Relaxed structures from a DFT study of C2H2 adsorbed on Si(100)-(2×1), with one OH and one H on each dimer, and every OH on the same side of the row

They can include metastable forms and reference structures, such as a clean host or a free molecule. Learned potentials proposed many of the starting structures, and made any amorphous part.

A slab (C2H26O4Si56), relaxed in r2SCAN+rVV10 with the first 32 atoms held:
88
Lattice="10.8715 0 0 0 10.8715 0 0 0 32" pbc="T T F"
H 0.806 0.806 5.006
H 6.239 0.804 5
H 1.912 1.912 5.006
H 7.35 1.914 5
H 3.524 3.524 5.006
H 8.957 3.522 5
H 4.63 4.63 5.006
H 10.068 4.632 5
H 0.804 6.239 5
H 6.242 6.242 5.006
H 7.348 7.348 5.006
H 1.914 7.35 5
H 3.522 8.957 5
H 8.959 8.959 5.006
H 4.632 10.068 5
H 10.066 10.066 5.006
Si 0 0 5.928
Si 5.436 0 5.928
Si 2.718 2.718 5.928
Si 8.154 2.718 5.928
Si 0 5.436 5.928
Si 5.436 5.436 5.928
Si 2.718 8.154 5.928
Si 8.154 8.154 5.928
Si 4.077 1.359 7.287
Si 9.513 1.359 7.287
Si 1.359 4.077 7.287
Si 6.795 4.077 7.287
Si 4.077 6.795 7.287
Si 9.513 6.795 7.287
Si 1.359 9.513 7.287
Si 6.795 9.513 7.287
Si 8.133 0.025 8.645
Si 5.465 2.7 8.642
Si 10.848 2.739 8.645
Si 8.171 5.408 8.643
Si 2.696 5.461 8.643
Si 0.024 8.141 8.644
Si 5.411 8.176 8.643
Si 2.733 10.846 8.645
Si 1.345 1.348 9.927
Si 4.087 4.085 9.917
Si 6.786 6.786 9.918
Si 9.52 9.526 9.928
Si 6.802 1.366 10.082
Si 9.505 4.068 10.08
Si 1.363 6.804 10.077
Si 4.071 9.51 10.079
Si 2.748 2.689 11.207
Si 8.176 8.127 11.211
Si 10.858 0.011 11.285
Si 5.431 5.439 11.263
Si 5.439 -0.001 11.46
Si 8.161 2.71 11.504
Si 0 5.437 11.452
Si 2.72 8.155 11.493
Si 1.445 3.991 12.641
Si 4.016 1.419 12.725
Si 6.727 4.148 12.737
Si 9.451 6.853 12.719
Si 6.874 9.421 12.657
Si 1.29 9.583 12.745
Si 9.567 1.29 12.813
Si 4.14 6.731 12.768
Si 2.221 0.509 13.948
Si 0.54 2.255 13.941
Si 4.931 3.218 13.939
Si 3.188 4.898 13.925
Si 7.654 5.945 13.94
Si 5.958 7.676 13.946
Si 10.37 8.641 13.943
Si 8.613 10.308 13.964
H 5.28 2.853 15.346
H 8.03 5.585 15.341
H 10.728 8.249 15.34
H 2.594 0.16 15.352
O 2.541 5.177 15.444
O 0.205 2.82 15.481
O 5.545 8.171 15.478
O 7.957 10.521 15.478
H 0.752 3.573 15.74
H 6.092 8.892 15.814
H 3.075 5.692 16.055
H 8.587 10.695 16.196
H 10.648 1.379 16.892
C 10.387 0.449 17.36
C 10.096 10.268 17.861
H 9.847 9.335 18.306
